Relaxed structures from a DFT study of V on Mo's site at the 1/2⟨111⟩ 71° mixed dislocation in Mo (Im-3m)

They can include metastable forms and reference structures, such as a clean host or a free molecule. Learned potentials proposed many of the starting structures, and made any amorphous part.

The defect in the dipole's cell (Mo608V), relaxed in PBEsol with the first 420 atoms held:
609
Lattice="37.2058 0 -0.4518 1.2365 31.0146 0.4354 0 0 8.1315" pbc="T T T"
Mo 36.503 13.11 -0.17
Mo 28.993 4.07 -0.117
Mo 36.82 4.25 -0.085
Mo 21.181 4.267 -0.144
Mo 25.13 6.333 -0.12
Mo 32.86 6.316 -0.112
Mo 17.371 6.608 -0.111
Mo 28.992 8.49 -0.117
Mo 36.648 8.634 -0.127
Mo 21.357 8.67 -0.1
Mo 32.789 10.741 -0.128
Mo 25.204 10.775 -0.101
Mo 28.992 12.929 -0.115
Mo 21.506 13.174 -0.055
Mo 13.905 9.036 0.001
Mo 17.725 11.089 -0.047
Mo 14.124 13.567 0.037
Mo 17.855 15.637 0.018
Mo 10.41 11.468 0.111
Mo 10.399 15.875 0.106
Mo 6.924 9.01 0.228
Mo 6.688 13.537 0.182
Mo 2.95 15.581 0.2
Mo 3.434 6.584 0.337
Mo 3.089 11.046 0.273
Mo 3.693 2.279 0.429
Mo 7.634 4.643 0.438
Mo 38.205 30.953 0.424
Mo 7.77 0.3 0.521
Mo 15.705 0.194 0.643
Mo 11.747 2.535 0.604
Mo 19.779 2.158 0.719
Mo 15.888 4.507 0.737
Mo 11.963 6.821 0.708
Mo 35.222 15.301 0.719
Mo 35.569 2.031 0.842
Mo 31.592 4.093 0.797
Mo 23.794 4.17 0.767
Mo 27.705 6.286 0.785
Mo 35.445 6.386 0.794
Mo 19.969 6.503 0.786
Mo 31.546 8.502 0.784
Mo 23.896 8.584 0.795
Mo 16.336 8.886 0.841
Mo 27.727 10.72 0.792
Mo 35.31 10.815 0.764
Mo 20.198 10.967 0.831
Mo 31.505 12.939 0.774
Mo 23.987 13.062 0.827
Mo 16.582 13.432 0.902
Mo 20.321 15.509 0.894
Mo 5.072 28.987 0.946
Mo 9.275 9.206 1.041
Mo 12.848 11.391 0.952
Mo 9.16 13.642 1.036
Mo 12.898 15.846 0.98
Mo 16.654 17.957 0.961
Mo 9.136 18.08 1.014
Mo 5.331 20.204 1.024
Mo 12.914 20.298 0.997
Mo 16.745 22.435 0.993
Mo 9.094 22.517 1.004
Mo 5.196 24.632 0.994
Mo 12.935 24.733 1.003
Mo 16.847 26.849 1.021
Mo 9.049 26.926 0.991
Mo 12.955 29.146 1.013
Mo 5.542 11.198 1.137
Mo 5.418 15.718 1.07
Mo 1.664 17.777 1.082
Mo 6.079 6.699 1.244
Mo 1.978 8.735 1.219
Mo 1.771 13.242 1.159
Mo 2.253 4.361 1.279
Mo 2.436 0.066 1.365
Mo 6.379 2.417 1.367
Mo 10.411 0.344 1.469
Mo 10.405 4.759 1.465
Mo 18.37 0.067 1.57
Mo 14.434 2.425 1.569
Mo 37.691 15.438 1.589
Mo 26.396 4.1 1.68
Mo 34.199 4.157 1.712
Mo 18.549 4.379 1.656
Mo 30.28 6.28 1.691
Mo 22.553 6.41 1.687
Mo 14.726 6.717 1.691
Mo 26.442 8.519 1.693
Mo 34.1 8.553 1.686
Mo 18.83 8.77 1.719
Mo 30.258 10.707 1.687
Mo 22.694 10.862 1.719
Mo 26.483 12.975 1.71
Mo 34.012 13.005 1.66
Mo 15.277 11.234 1.798
Mo 19.039 13.299 1.776
Mo 19.135 17.845 1.843
Mo 11.562 9.219 1.891
Mo 11.65 13.653 1.893
Mo 7.902 15.827 1.942
Mo 15.384 15.757 1.855
Mo 11.649 18.09 1.903
Mo 15.437 20.244 1.889
Mo 7.852 20.278 1.916
Mo 3.993 22.384 1.915
Mo 11.648 22.529 1.905
Mo 7.78 24.703 1.9
Mo 15.511 24.686 1.909
Mo 3.821 26.769 1.873
Mo 11.648 26.949 1.905
Mo 7.714 29.086 1.871
Mo 15.577 29.082 1.937
Mo 7.973 11.368 1.982
Mo 4.231 13.387 2.03
Mo 4.138 17.908 1.959
Mo 0.83 6.478 2.149
Mo 4.482 8.855 2.097
Mo 0.609 10.919 2.105
Mo 1.02 2.149 2.216
Mo 4.919 4.491 2.198
Mo 8.834 6.815 2.218
Mo 5.109 0.192 2.293
Mo 9.07 2.532 2.331
Mo 13.05 0.301 2.416
Mo 17.114 2.289 2.507
Mo 13.177 4.653 2.495
Mo 36.503 13.11 2.54
Mo 28.993 4.07 2.593
Mo 36.82 4.25 2.625
Mo 21.181 4.267 2.567
Mo 25.13 6.333 2.59
Mo 32.86 6.316 2.599
Mo 17.371 6.608 2.6
Mo 28.992 8.49 2.594
Mo 36.648 8.634 2.584
Mo 21.357 8.67 2.61
Mo 32.789 10.741 2.583
Mo 25.204 10.775 2.61
Mo 28.992 12.929 2.596
Mo 13.905 9.036 2.712
Mo 17.725 11.089 2.663
Mo 21.506 13.174 2.656
Mo 14.124 13.567 2.748
Mo 17.855 15.637 2.729
Mo 2.414 28.87 2.735
Mo 10.41 11.467 2.822
Mo 10.399 15.875 2.816
Mo 6.629 18.014 2.839
Mo 14.158 18.044 2.789
Mo 2.826 20.1 2.846
Mo 17.947 20.157 2.78
Mo 10.383 20.311 2.812
Mo 6.541 22.465 2.813
Mo 14.199 22.5 2.805
Mo 2.604 24.541 2.802
Mo 10.36 24.739 2.807
Mo 6.441 26.862 2.786
Mo 14.244 26.919 2.819
Mo 10.339 29.147 2.796
Mo 6.924 9.01 2.939
Mo 6.688 13.537 2.893
Mo 2.95 15.581 2.911
Mo 18.212 28.98 2.86
Mo 3.434 6.584 3.047
Mo 3.089 11.046 2.983
Mo 3.693 2.279 3.139
Mo 7.634 4.643 3.148
Mo 38.205 30.953 3.135
Mo 7.77 0.3 3.232
Mo 11.747 2.535 3.315
Mo 15.705 0.194 3.353
Mo 19.779 2.158 3.43
Mo 15.888 4.507 3.448
Mo 11.963 6.821 3.419
Mo 35.222 15.301 3.429
Mo 31.592 4.093 3.508
Mo 23.794 4.17 3.477
Mo 27.705 6.286 3.495
Mo 35.445 6.386 3.505
Mo 19.969 6.503 3.497
Mo 31.546 8.502 3.495
Mo 23.896 8.584 3.505
Mo 27.727 10.72 3.502
Mo 35.31 10.815 3.475
Mo 20.198 10.967 3.542
Mo 31.505 12.939 3.485
Mo 23.987 13.062 3.537
Mo 35.569 2.031 3.553
Mo 16.336 8.886 3.552
Mo 16.582 13.432 3.612
Mo 20.321 15.509 3.605
Mo 12.848 11.391 3.662
Mo 9.16 13.642 3.746
Mo 12.898 15.846 3.691
Mo 16.654 17.957 3.672
Mo 9.136 18.08 3.725
Mo 5.331 20.204 3.735
Mo 12.914 20.298 3.707
Mo 16.745 22.435 3.704
Mo 9.094 22.517 3.714
Mo 5.196 24.632 3.704
Mo 12.935 24.733 3.714
Mo 16.847 26.849 3.732
Mo 9.049 26.926 3.701
Mo 5.072 28.987 3.657
Mo 12.955 29.146 3.724
Mo 9.274 9.205 3.752
Mo 5.542 11.198 3.848
Mo 5.418 15.718 3.78
Mo 1.664 17.777 3.792
Mo 1.978 8.735 3.929
Mo 1.771 13.242 3.869
Mo 2.253 4.361 3.99
Mo 6.079 6.699 3.954
Mo 2.436 0.066 4.075
Mo 6.379 2.417 4.078
Mo 10.411 0.344 4.179
Mo 10.405 4.759 4.176
Mo 18.37 0.067 4.28
Mo 14.434 2.425 4.279
Mo 37.691 15.438 4.299
Mo 26.396 4.1 4.39
Mo 34.199 4.157 4.423
Mo 18.549 4.379 4.367
Mo 30.28 6.28 4.402
Mo 22.553 6.41 4.398
Mo 14.726 6.717 4.402
Mo 26.442 8.519 4.404
Mo 34.1 8.553 4.396
Mo 18.83 8.77 4.429
Mo 30.258 10.707 4.397
Mo 22.694 10.862 4.429
Mo 26.483 12.975 4.42
Mo 34.012 13.005 4.37
Mo 15.277 11.234 4.509
Mo 19.039 13.299 4.487
Mo 11.562 9.219 4.602
Mo 11.65 13.653 4.603
Mo 15.384 15.757 4.565
Mo 19.135 17.845 4.553
Mo 11.649 18.09 4.613
Mo 15.437 20.244 4.6
Mo 7.852 20.278 4.627
Mo 3.993 22.384 4.626
Mo 11.648 22.529 4.616
Mo 7.78 24.703 4.61
Mo 15.511 24.686 4.619
Mo 3.821 26.769 4.584
Mo 11.648 26.949 4.616
Mo 7.714 29.086 4.581
Mo 15.577 29.082 4.647
Mo 7.973 11.368 4.693
Mo 4.231 13.387 4.741
Mo 7.902 15.827 4.653
Mo 4.138 17.908 4.669
Mo 4.482 8.855 4.808
Mo 0.609 10.919 4.816
Mo 1.02 2.149 4.926
Mo 4.919 4.491 4.909
Mo 0.83 6.478 4.86
Mo 8.834 6.815 4.928
Mo 5.109 0.192 5.004
Mo 9.07 2.532 5.041
Mo 13.05 0.301 5.126
Mo 17.114 2.289 5.218
Mo 13.177 4.653 5.205
Mo 28.993 4.07 5.304
Mo 36.82 4.25 5.336
Mo 21.181 4.267 5.277
Mo 25.13 6.333 5.301
Mo 32.86 6.316 5.309
Mo 17.371 6.608 5.31
Mo 28.992 8.49 5.304
Mo 36.648 8.634 5.294
Mo 21.357 8.67 5.321
Mo 32.788 10.741 5.293
Mo 25.204 10.775 5.32
Mo 28.992 12.929 5.307
Mo 36.503 13.11 5.251
Mo 13.905 9.036 5.422
Mo 17.725 11.089 5.374
Mo 21.506 13.174 5.366
Mo 17.855 15.637 5.439
Mo 2.414 28.87 5.445
Mo 10.41 11.467 5.532
Mo 14.124 13.567 5.459
Mo 10.399 15.875 5.527
Mo 14.158 18.044 5.5
Mo 17.947 20.157 5.49
Mo 10.383 20.311 5.522
Mo 6.541 22.465 5.524
Mo 14.199 22.5 5.516
Mo 2.604 24.541 5.512
Mo 10.36 24.739 5.518
Mo 6.441 26.862 5.497
Mo 14.244 26.919 5.529
Mo 10.339 29.147 5.507
Mo 6.924 9.01 5.649
Mo 6.688 13.537 5.603
Mo 2.95 15.581 5.621
Mo 6.629 18.014 5.55
Mo 2.826 20.1 5.556
Mo 18.212 28.98 5.57
Mo 3.089 11.046 5.694
Mo 3.693 2.279 5.85
Mo 3.434 6.584 5.758
Mo 38.205 30.953 5.845
Mo 7.77 0.3 5.942
Mo 7.634 4.642 5.859
Mo 11.747 2.535 6.025
Mo 15.705 0.194 6.064
Mo 19.779 2.158 6.14
Mo 11.963 6.821 6.129
Mo 35.222 15.301 6.14
Mo 31.592 4.093 6.218
Mo 23.794 4.17 6.188
Mo 15.888 4.507 6.158
Mo 27.705 6.286 6.206
Mo 35.445 6.386 6.215
Mo 19.969 6.503 6.207
Mo 31.546 8.502 6.205
Mo 23.896 8.584 6.216
Mo 27.727 10.72 6.213
Mo 35.31 10.815 6.185
Mo 31.505 12.939 6.195
Mo 23.987 13.062 6.248
Mo 35.569 2.031 6.263
Mo 16.336 8.886 6.262
Mo 20.198 10.967 6.252
Mo 16.582 13.432 6.323
Mo 20.321 15.509 6.315
Mo 12.848 11.39 6.373
Mo 12.898 15.846 6.401
Mo 16.654 17.957 6.382
Mo 9.136 18.08 6.435
Mo 5.331 20.204 6.445
Mo 12.914 20.298 6.418
Mo 16.745 22.435 6.415
Mo 9.094 22.517 6.425
Mo 5.196 24.632 6.415
Mo 12.935 24.733 6.424
Mo 16.847 26.849 6.442
Mo 9.049 26.926 6.412
Mo 5.072 28.987 6.367
Mo 12.955 29.146 6.434
Mo 9.274 9.206 6.463
Mo 9.16 13.642 6.457
Mo 5.418 15.718 6.491
Mo 1.664 17.777 6.503
Mo 1.978 8.735 6.64
Mo 5.542 11.198 6.558
Mo 1.771 13.242 6.58
Mo 2.253 4.361 6.7
Mo 6.079 6.699 6.665
Mo 2.436 0.066 6.786
Mo 6.379 2.417 6.789
Mo 10.411 0.344 6.89
Mo 10.405 4.758 6.887
Mo 18.37 0.067 6.991
Mo 14.434 2.425 6.99
Mo 37.691 15.438 7.009
Mo 26.396 4.1 7.101
Mo 34.199 4.157 7.134
Mo 18.549 4.379 7.078
Mo 30.28 6.28 7.113
Mo 22.553 6.41 7.109
Mo 14.726 6.717 7.113
Mo 26.442 8.519 7.115
Mo 34.1 8.553 7.107
Mo 18.83 8.77 7.14
Mo 30.258 10.707 7.108
Mo 22.694 10.862 7.14
Mo 26.483 12.975 7.131
Mo 34.012 13.005 7.081
Mo 15.277 11.234 7.22
Mo 19.039 13.299 7.198
Mo 11.562 9.219 7.313
Mo 11.65 13.653 7.314
Mo 15.384 15.757 7.276
Mo 19.135 17.845 7.264
Mo 11.649 18.09 7.324
Mo 15.437 20.244 7.311
Mo 7.852 20.278 7.338
Mo 3.993 22.384 7.337
Mo 11.648 22.529 7.327
Mo 7.78 24.703 7.321
Mo 15.511 24.686 7.33
Mo 3.821 26.769 7.295
Mo 11.648 26.949 7.327
Mo 7.714 29.086 7.292
Mo 7.973 11.368 7.404
Mo 7.902 15.827 7.364
Mo 4.138 17.908 7.38
Mo 15.577 29.082 7.358
Mo 4.482 8.855 7.519
Mo 0.609 10.919 7.527
Mo 4.231 13.387 7.452
Mo 1.02 2.149 7.637
Mo 4.919 4.491 7.62
Mo 0.83 6.478 7.571
Mo 8.834 6.815 7.639
Mo 5.109 0.192 7.715
Mo 13.05 0.301 7.837
Mo 9.07 2.532 7.752
Mo 17.114 2.289 7.929
Mo 13.177 4.653 7.916
Mo 14.158 18.044 8.211
Mo 17.947 20.157 8.201
Mo 10.383 20.311 8.233
Mo 6.541 22.465 8.235
Mo 14.199 22.5 8.227
Mo 2.604 24.541 8.223
Mo 10.36 24.739 8.229
Mo 6.441 26.862 8.208
Mo 14.244 26.919 8.24
Mo 2.414 28.87 8.156
Mo 10.339 29.147 8.218
Mo 6.629 18.014 8.261
Mo 2.826 20.1 8.267
Mo 18.212 28.98 8.281
Mo 32.738 15.193 -0.154
Mo 25.064 1.936 -0.149
Mo 32.926 1.932 -0.083
Mo 25.258 15.264 -0.066
Mo 21.603 17.72 0.012
Mo 25.366 19.788 -0.009
Mo 21.811 22.248 0.069
Mo 25.912 24.302 0.096
Mo 22.092 26.64 0.132
Mo 26.208 28.588 0.218
Mo 22.272 30.952 0.218
Mo 30.218 26.251 0.323
Mo 30.23 30.671 0.32
Mo 34.259 28.599 0.422
Mo 34.561 24.318 0.546
Mo 35.099 19.819 0.652
Mo 31.374 21.809 0.745
Mo 27.685 1.872 0.775
Mo 27.743 15.175 0.808
Mo 31.479 17.38 0.753
Mo 27.795 19.64 0.837
Mo 24.061 17.588 0.887
Mo 24.305 22.132 0.947
Mo 20.443 20.051 0.957
Mo 1.457 22.284 1.022
Mo 20.673 24.515 1.002
Mo 24.752 26.511 1.048
Mo 1.182 26.657 0.961
V 28.661 24.217 1.079
Mo 20.862 28.861 1.069
Mo 24.938 30.823 1.146
Mo 28.892 28.479 1.183
Mo 32.869 30.715 1.267
Mo 33.003 26.372 1.352
Mo 36.947 28.739 1.36
Mo 37.552 19.973 1.516
Mo 37.206 24.435 1.452
Mo 22.428 2.039 1.639
Mo 33.952 17.482 1.607
Mo 33.72 22.007 1.562
Mo 30.301 1.871 1.702
Mo 30.241 15.146 1.683
Mo 30.23 19.56 1.679
Mo 22.787 15.382 1.77
Mo 26.519 17.458 1.752
Mo 22.917 19.93 1.836
Mo 26.742 21.997 1.79
Mo 19.284 22.348 1.888
Mo 23.266 24.41 1.9
Mo 19.46 26.752 1.932
Mo 27.471 26.348 1.996
Mo 23.528 28.729 1.99
Mo 27.591 30.714 2.083
Mo 31.569 28.482 2.17
Mo 35.531 30.825 2.206
Mo 31.791 24.204 2.279
Mo 35.721 26.527 2.301
Mo 36.16 22.163 2.403
Mo 36.41 17.631 2.469
Mo 32.67 19.649 2.518
Mo 25.064 1.936 2.561
Mo 32.926 1.931 2.628
Mo 32.737 15.194 2.556
Mo 25.258 15.264 2.645
Mo 28.991 17.37 2.607
Mo 29.086 21.833 2.593
Mo 21.603 17.72 2.723
Mo 25.367 19.79 2.7
Mo 21.811 22.248 2.78
Mo 25.914 24.302 2.801
Mo 18.089 24.609 2.811
Mo 22.092 26.639 2.842
Mo 26.21 28.586 2.927
Mo 22.272 30.952 2.929
Mo 30.228 26.254 3.028
Mo 30.229 30.672 3.03
Mo 34.26 28.6 3.132
Mo 34.559 24.319 3.256
Mo 35.099 19.819 3.363
Mo 27.685 1.872 3.486
Mo 27.743 15.175 3.519
Mo 31.48 17.379 3.464
Mo 27.797 19.638 3.547
Mo 31.372 21.811 3.458
Mo 24.061 17.588 3.597
Mo 20.443 20.052 3.668
Mo 24.305 22.133 3.658
Mo 1.457 22.284 3.733
Mo 20.671 24.515 3.713
Mo 1.182 26.657 3.672
Mo 28.663 24.194 3.77
Mo 24.753 26.509 3.759
Mo 20.863 28.86 3.78
Mo 28.891 28.479 3.894
Mo 24.936 30.825 3.856
Mo 32.87 30.717 3.978
Mo 33.005 26.373 4.063
Mo 36.947 28.739 4.071
Mo 37.552 19.972 4.227
Mo 37.206 24.435 4.163
Mo 22.429 2.038 4.349
Mo 33.952 17.482 4.318
Mo 33.72 22.007 4.273
Mo 30.301 1.871 4.413
Mo 30.241 15.146 4.393
Mo 30.231 19.56 4.388
Mo 22.787 15.382 4.481
Mo 26.519 17.457 4.462
Mo 22.917 19.93 4.546
Mo 26.738 21.986 4.497
Mo 19.284 22.348 4.599
Mo 23.268 24.41 4.609
Mo 19.46 26.752 4.642
Mo 27.461 26.361 4.715
Mo 23.528 28.73 4.7
Mo 27.591 30.715 4.793
Mo 31.568 28.482 4.88
Mo 35.531 30.826 4.917
Mo 31.798 24.204 4.988
Mo 35.719 26.527 5.012
Mo 36.16 22.163 5.114
Mo 36.41 17.631 5.18
Mo 32.668 19.65 5.229
Mo 25.064 1.936 5.272
Mo 32.926 1.931 5.339
Mo 32.738 15.193 5.267
Mo 28.992 17.371 5.318
Mo 29.083 21.807 5.317
Mo 25.258 15.263 5.355
Mo 21.603 17.72 5.433
Mo 25.366 19.787 5.411
Mo 21.811 22.249 5.491
Mo 25.911 24.301 5.518
Mo 18.088 24.609 5.522
Mo 22.093 26.639 5.553
Mo 26.207 28.59 5.639
Mo 22.271 30.952 5.639
Mo 30.229 26.256 5.743
Mo 30.229 30.671 5.742
Mo 34.258 28.6 5.844
Mo 34.558 24.319 5.968
Mo 35.099 19.819 6.073
Mo 27.685 1.872 6.196
Mo 27.743 15.175 6.229
Mo 31.48 17.379 6.174
Mo 31.37 21.816 6.169
Mo 24.061 17.588 6.308
Mo 27.795 19.638 6.26
Mo 20.444 20.051 6.378
Mo 24.306 22.132 6.367
Mo 1.457 22.284 6.443
Mo 20.671 24.515 6.423
Mo 1.182 26.657 6.382
Mo 28.67 24.202 6.516
Mo 24.75 26.512 6.468
Mo 20.862 28.861 6.49
Mo 28.891 28.481 6.604
Mo 24.937 30.824 6.566
Mo 32.87 30.717 6.688
Mo 33.003 26.372 6.773
Mo 36.947 28.739 6.781
Mo 37.552 19.973 6.937
Mo 37.206 24.435 6.873
Mo 33.952 17.482 7.028
Mo 33.72 22.007 6.983
Mo 30.301 1.871 7.124
Mo 22.429 2.038 7.06
Mo 30.24 15.147 7.104
Mo 30.228 19.562 7.101
Mo 22.787 15.382 7.191
Mo 26.519 17.456 7.173
Mo 26.739 21.988 7.209
Mo 22.917 19.929 7.256
Mo 19.284 22.348 7.309
Mo 23.271 24.41 7.321
Mo 27.465 26.354 7.429
Mo 19.46 26.752 7.353
Mo 23.527 28.73 7.411
Mo 27.591 30.715 7.504
Mo 31.566 28.478 7.592
Mo 35.531 30.825 7.627
Mo 31.79 24.204 7.704
Mo 35.72 26.527 7.722
Mo 36.16 22.163 7.824
Mo 36.41 17.631 7.891
Mo 32.668 19.65 7.938
Mo 28.991 17.371 8.028
Mo 29.082 21.833 8.036
Mo 18.088 24.609 8.233
